Relaxed surfaces of V3S6Ga2 (P-3m1)

Miller indices refer to the conventional cell with roughly a = 3.6 Å, c = 18.2 Å. A slab's termination, or an adsorbate's site, needn't be the most stable one. Unless it was free, the lattice is the bulk crystal's, which may come from another functional.

A (0001) slab (4 Ga, 12 S and 6 V atoms), relaxed in r2SCAN:
22
Lattice="3.6716 0 0 0 6.192 0 0 0 29.3404" pbc="T T F"
S 1.836 1.059 7.28
S 0 4.155 7.28
Ga 0 2.075 8.299
Ga 1.836 5.171 8.299
S 0 2.05 10.508
S 1.836 5.146 10.508
V 1.836 3.058 11.796
V 0 6.154 11.796
S 1.836 0.958 13.247
S 0 4.054 13.247
V 1.836 3.052 14.67
V 0 6.148 14.67
S 0 2.049 16.094
S 1.836 5.145 16.094
V 1.836 3.046 17.545
V 0 6.142 17.545
S 1.836 0.958 18.832
S 0 4.054 18.832
Ga 1.836 0.932 21.041
Ga 0 4.028 21.041
S 0 1.948 22.06
S 1.836 5.044 22.06
